Relaxed point defects in Zr8O3N2 (C2/m)

Each is one defect in a periodic cell, named by the atoms that it adds and removes. Nearby atoms may have rearranged, and its site needn't be the most stable one. Unless it was free, the lattice is the bulk crystal's, which may come from another functional.

One Zr vacancy (N12O18Zr47), relaxed in r2SCAN:
77
Lattice="-10.5088 0 0.0037 5.2544 9.7346 -0.0018 0.0592 0 -11.3261" pbc="T T T"
N -7.948 3.166 -11.284
N -2.5 3.245 -11.295
N 2.754 6.49 -11.296
N -2.694 6.569 -11.286
Zr -6.558 1.586 -10.405
Zr -1.28 1.582 -10.411
Zr -6.573 4.834 -10.418
Zr -1.319 4.9 -10.419
Zr -1.304 8.148 -10.407
Zr 3.974 8.152 -10.413
Zr -3.873 0 -9.467
Zr -3.834 3.236 -9.491
Zr 1.421 6.498 -9.493
Zr 1.353 3.256 -9.401
Zr -3.901 6.478 -9.399
O -5.185 1.696 -8.475
O -0.01 1.705 -8.497
O -5.212 4.838 -8.496
O 0.042 4.896 -8.498
O -5.264 8.03 -8.495
O 0.07 8.038 -8.477
Zr -6.448 0 -7.526
Zr -1.29 0 -7.541
Zr -6.585 3.247 -7.495
Zr -1.332 3.262 -7.521
Zr -6.587 6.473 -7.519
Zr -1.33 6.488 -7.497
Zr -9.123 1.637 -6.613
Zr -3.856 1.631 -6.565
Zr -3.868 8.097 -6.615
Zr 1.398 8.103 -6.567
Zr -3.877 4.85 -6.545
Zr 1.378 4.884 -6.547
O -10.461 0 -5.73
N -7.788 0 -5.745
N -2.653 0 -5.701
N -7.93 3.237 -5.689
N -2.675 6.498 -5.69
O -5.218 3.248 -5.644
N -2.519 3.249 -5.631
O 0.037 6.487 -5.646
N 2.735 6.486 -5.633
Zr -6.578 1.631 -4.787
Zr -1.307 1.605 -4.774
Zr -1.323 4.891 -4.751
Zr -1.323 8.104 -4.789
Zr 3.947 8.13 -4.776
Zr -6.578 4.844 -4.749
Zr -9.114 0 -3.879
Zr -3.873 0 -3.809
Zr -3.851 3.245 -3.818
Zr 1.383 3.231 -3.793
Zr -3.871 6.503 -3.791
Zr 1.403 6.49 -3.82
O 0.023 1.579 -2.82
O -5.236 1.664 -2.834
O -5.24 4.833 -2.813
O 0.014 4.901 -2.815
O 0.019 8.07 -2.836
O -5.231 8.156 -2.819
Zr -6.592 0 -1.923
Zr -1.394 0 -1.86
Zr -6.639 3.237 -1.819
Zr -1.353 3.254 -1.845
Zr -6.607 6.481 -1.843
Zr -1.385 6.498 -1.821
Zr -9.157 1.546 -0.892
Zr -3.905 1.644 -0.894
Zr 1.341 4.85 -0.876
Zr -3.914 4.885 -0.874
Zr 1.35 8.091 -0.895
Zr -3.903 8.189 -0.894
O -0.034 0 -0.063
N -7.777 0 -0.008
N -2.712 0 -0.017
O -5.271 3.241 -0.001
O -0.017 6.494 -0.002

One N vacancy (N11O18Zr48), relaxed in r2SCAN:
77
Lattice="-10.5088 0 0.0037 5.2544 9.7346 -0.0018 0.0592 0 -11.3261" pbc="T T T"
O -10.379 0 -11.321
N -2.492 3.234 -11.311
N 2.762 6.501 -11.313
Zr -1.291 1.607 -10.417
Zr -6.564 1.686 -10.377
Zr -6.542 4.866 -10.429
Zr -1.288 4.868 -10.431
Zr -1.31 8.048 -10.379
Zr 3.964 8.127 -10.419
Zr -9.091 0 -9.454
Zr -3.842 0 -9.462
Zr -3.844 3.237 -9.495
Zr 1.408 3.252 -9.47
Zr -3.847 6.483 -9.468
Zr 1.41 6.497 -9.497
O -5.211 1.631 -8.486
O 0.045 1.606 -8.497
O -5.214 4.847 -8.484
O 0.041 4.887 -8.486
O -5.21 8.128 -8.495
O 0.043 8.103 -8.488
Zr -6.57 0 -7.534
Zr -1.333 0 -7.494
Zr -1.323 3.245 -7.528
Zr -6.587 3.258 -7.497
Zr -6.577 6.49 -7.526
Zr -1.332 6.477 -7.499
Zr -9.13 1.609 -6.561
Zr -3.877 1.632 -6.558
Zr -3.874 4.855 -6.562
Zr 1.38 4.88 -6.564
Zr -3.876 8.126 -6.563
Zr 1.377 8.102 -6.56
N -2.675 0 -5.679
O 0.025 0 -5.659
N -7.93 3.243 -5.685
O -5.228 3.247 -5.658
N -2.675 6.492 -5.686
O 0.027 6.487 -5.66
N -7.776 0 -5.645
N -2.526 3.243 -5.645
N 2.728 6.492 -5.647
Zr -6.577 1.631 -4.765
Zr -1.326 1.611 -4.764
Zr -6.584 4.852 -4.761
Zr -1.33 4.883 -4.763
Zr -1.323 8.103 -4.767
Zr 3.929 8.124 -4.766
Zr -9.116 0 -3.821
Zr -3.879 0 -3.788
Zr -3.86 3.244 -3.828
Zr 1.371 3.246 -3.8
Zr -3.883 6.488 -3.798
Zr 1.394 6.491 -3.829
O 0.014 1.578 -2.857
O -5.241 8.156 -2.855
O -5.244 1.665 -2.801
O -5.243 4.823 -2.838
O 0.012 4.912 -2.84
O 0.01 8.07 -2.803
Zr -6.639 0 -1.912
Zr -1.335 3.243 -1.87
Zr -6.589 6.492 -1.868
Zr -1.341 0 -1.826
Zr -6.642 3.239 -1.832
Zr -1.387 6.495 -1.833
Zr -3.882 1.629 -0.896
Zr -9.176 1.654 -0.902
Zr -3.909 4.842 -0.907
Zr 1.345 4.893 -0.909
Zr -3.922 8.081 -0.903
Zr 1.372 8.105 -0.898
N -2.691 0 -0.018
O -5.262 3.219 -0.035
N -7.96 3.286 -0.015
N -2.706 6.448 -0.017
O -0.007 6.516 -0.036
